Relaxed structures from a DFT study of BH3 adsorbed on Ni(111)

They can include metastable forms and reference structures, such as a clean host or a free molecule. Learned potentials proposed many of the starting structures, and made any amorphous part.

A slab (BH3Ni64, net moment 39.5 μB), relaxed in rev-vdW-DF2 with the first 32 atoms held:
68
Lattice="9.8909 0 0 -4.9455 8.5658 0 0 0 20" pbc="T T F"
Ni 0 0 6
Ni 2.473 0 6
Ni 4.946 0 6
Ni 7.418 0 6
Ni -1.236 2.141 6
Ni 1.236 2.141 6
Ni 3.709 2.141 6
Ni 6.182 2.141 6
Ni -2.473 4.283 6
Ni 0 4.283 6
Ni 2.473 4.283 6
Ni 4.946 4.283 6
Ni -3.709 6.424 6
Ni -1.236 6.424 6
Ni 1.236 6.424 6
Ni 3.709 6.424 6
Ni 0 1.428 8.019
Ni 2.473 1.428 8.019
Ni 4.946 1.428 8.019
Ni 7.418 1.428 8.019
Ni -1.236 3.569 8.019
Ni 1.236 3.569 8.019
Ni 3.709 3.569 8.019
Ni 6.182 3.569 8.019
Ni -2.473 5.71 8.019
Ni 0 5.71 8.019
Ni 2.473 5.71 8.019
Ni 4.946 5.71 8.019
Ni -3.709 7.852 8.019
Ni -1.236 7.852 8.019
Ni 1.236 7.852 8.019
Ni 3.709 7.852 8.019
Ni 1.243 0.721 10.04
Ni 3.715 0.72 10.04
Ni 6.187 0.711 10.027
Ni 8.662 0.711 10.028
Ni 0.014 2.847 10.04
Ni 4.943 2.846 10.04
Ni 7.424 2.853 10.027
Ni -1.228 4.992 10.021
Ni 1.25 4.989 10.04
Ni 3.706 4.988 10.04
Ni 6.185 4.992 10.021
Ni -2.467 7.138 10.021
Ni 0.005 7.135 10.027
Ni 2.479 7.133 10.028
Ni 4.953 7.134 10.026
Ni 2.478 2.852 10.057
Ni 6.209 2.133 12.024
Ni 8.643 2.135 12.022
Ni -2.465 4.281 12.022
Ni -0.022 4.296 12.009
Ni 4.982 4.294 12.009
Ni -3.699 6.419 12.021
Ni -1.231 6.419 12.022
Ni 1.237 6.438 12.022
Ni 3.724 6.437 12.021
Ni -2.464 8.529 12.009
Ni 0.021 8.547 12.024
Ni 4.942 8.547 12.021
Ni 2.481 8.561 12.028
Ni 1.201 2.112 12.107
Ni 3.763 2.111 12.105
Ni 2.481 4.329 12.107
B 2.482 2.85 13.473
H 1.417 2.233 13.826
H 3.549 2.234 13.823
H 2.484 4.08 13.826

A slab (BH3Ni64, net moment 39.3 μB), relaxed in rev-vdW-DF2 with the first 32 atoms held:
68
Lattice="9.8909 0 0 -4.9455 8.5658 0 0 0 20" pbc="T T F"
Ni 0 0 6
Ni 2.473 0 6
Ni 4.946 0 6
Ni 7.418 0 6
Ni -1.236 2.141 6
Ni 1.236 2.141 6
Ni 3.709 2.141 6
Ni 6.182 2.141 6
Ni -2.473 4.283 6
Ni 0 4.283 6
Ni 2.473 4.283 6
Ni 4.946 4.283 6
Ni -3.709 6.424 6
Ni -1.236 6.424 6
Ni 1.236 6.424 6
Ni 3.709 6.424 6
Ni 0 1.428 8.019
Ni 2.473 1.428 8.019
Ni 4.946 1.428 8.019
Ni 7.418 1.428 8.019
Ni -1.236 3.569 8.019
Ni 1.236 3.569 8.019
Ni 3.709 3.569 8.019
Ni 6.182 3.569 8.019
Ni -2.473 5.71 8.019
Ni 0 5.71 8.019
Ni 2.473 5.71 8.019
Ni 4.946 5.71 8.019
Ni -3.709 7.852 8.019
Ni -1.236 7.852 8.019
Ni 1.236 7.852 8.019
Ni 3.709 7.852 8.019
Ni 1.244 0.713 10.027
Ni 8.657 0.713 10.026
Ni 2.485 2.848 10.038
Ni 7.415 2.847 10.037
Ni 0.004 2.853 10.023
Ni -1.231 4.994 10.024
Ni 1.24 4.994 10.023
Ni 3.713 4.991 10.027
Ni 6.187 4.99 10.027
Ni -2.464 7.136 10.027
Ni 0.005 7.145 10.038
Ni 2.474 7.137 10.027
Ni 4.95 7.135 10.029
Ni 3.721 0.715 10.053
Ni 6.181 0.714 10.054
Ni 4.95 2.844 10.053
Ni -1.213 2.14 12.021
Ni 1.225 2.141 12.021
Ni -2.456 4.293 12.02
Ni 0.005 4.28 12.024
Ni 2.467 4.293 12.02
Ni 4.95 4.32 12.015
Ni -3.704 6.422 12.026
Ni -1.236 6.405 12.02
Ni 1.25 6.405 12.021
Ni 3.717 6.422 12.026
Ni -2.502 8.543 12.015
Ni 2.515 8.541 12.017
Ni -4.939 8.56 12.026
Ni 3.672 2.163 12.1
Ni 6.23 2.163 12.1
Ni 0.006 8.513 12.102
B 4.955 1.422 13.471
H 4.955 0.192 13.822
H 3.89 2.036 13.821
H 6.02 2.037 13.822
